Relaxed structures: R-3m Bi2Te3(0001) on P63/mmc BN(0001)

1 cell of Bi2Te3(0001) on 3 of BN(0001), with [11-20] along [1-100]; the film is strained by −1.4% and −1.4% in the plane and +1.6% along its normal. The learned potential PET-MAD placed the film on the substrate, for up to three pairs of terminations. DFT then relaxed up to 6 Å on each side of the interface, with the rest of the substrate held and the rest of the film rigid, and the same atoms of each slab alone.

The interface (18 B, 6 Bi, 18 N and 9 Te atoms), relaxed in r2SCAN+rVV10:
51
Lattice="0 4.3341 0 -3.7534 -2.1671 0 0 0 64" pbc="T T F"
B -3.737 -0.722 7.42
N -3.737 0.723 7.42
N -1.235 0.723 7.42
B -2.486 1.445 7.42
N -2.486 2.89 7.42
B -1.234 3.612 7.42
B -1.261 0.713 10.743
N -2.512 1.436 10.743
N -0.01 1.436 10.743
B -2.512 2.88 10.743
B -0.01 2.88 10.743
N -1.261 3.603 10.743
N -2.502 -1.445 14.111
B -1.251 -0.722 14.111
N -1.251 0.722 14.111
B -2.502 1.445 14.111
B 0 1.445 14.111
N 0 2.889 14.111
B -2.502 -1.445 17.347
N -1.251 -0.722 17.347
B -1.251 0.722 17.347
N -2.502 1.445 17.347
N 0 1.445 17.347
B 0 2.889 17.347
N -2.485 -1.43 20.695
B -3.736 -0.708 20.695
B -1.234 -0.708 20.695
N -3.736 0.737 20.695
N -1.234 0.737 20.695
B -2.485 1.459 20.695
B -2.467 -1.4 24.028
N -3.719 -0.677 24.029
N -1.216 -0.678 24.032
B -3.718 0.767 24.027
B -1.216 0.767 24.028
N -2.467 1.489 24.021
Te -3.427 2.234 27.555
Bi -2.171 0.076 29.292
Te -0.921 2.239 31.361
Bi -3.417 2.251 33.431
Te -2.167 0.082 35.183
Te -0.915 2.251 38.241
Bi -3.416 2.252 39.99
Te -2.164 0.083 42.059
Bi -0.915 2.251 44.127
Te -3.418 2.249 45.879
Te -2.166 0.083 48.937
Bi -0.913 2.252 50.686
Te -3.413 2.251 52.749
Bi -2.161 0.085 54.839
Te -0.91 2.25 56.577

The strained slab of R-3m Bi2Te3(0001) alone (6 Bi and 9 Te atoms), relaxed in r2SCAN+rVV10:
15
Lattice="0 4.3341 0 -3.7534 -2.1671 0 0 0 43.2" pbc="T T F"
Te -3.423 2.241 7.092
Bi -2.168 0.081 8.827
Te -0.919 2.244 10.899
Bi -3.417 2.252 12.97
Te -2.167 0.083 14.722
Te -0.915 2.252 17.78
Bi -3.416 2.253 19.53
Te -2.164 0.084 21.598
Bi -0.915 2.252 23.666
Te -3.418 2.25 25.418
Te -2.166 0.085 28.476
Bi -0.913 2.253 30.226
Te -3.413 2.253 32.288
Bi -2.161 0.087 34.378
Te -0.91 2.251 36.117
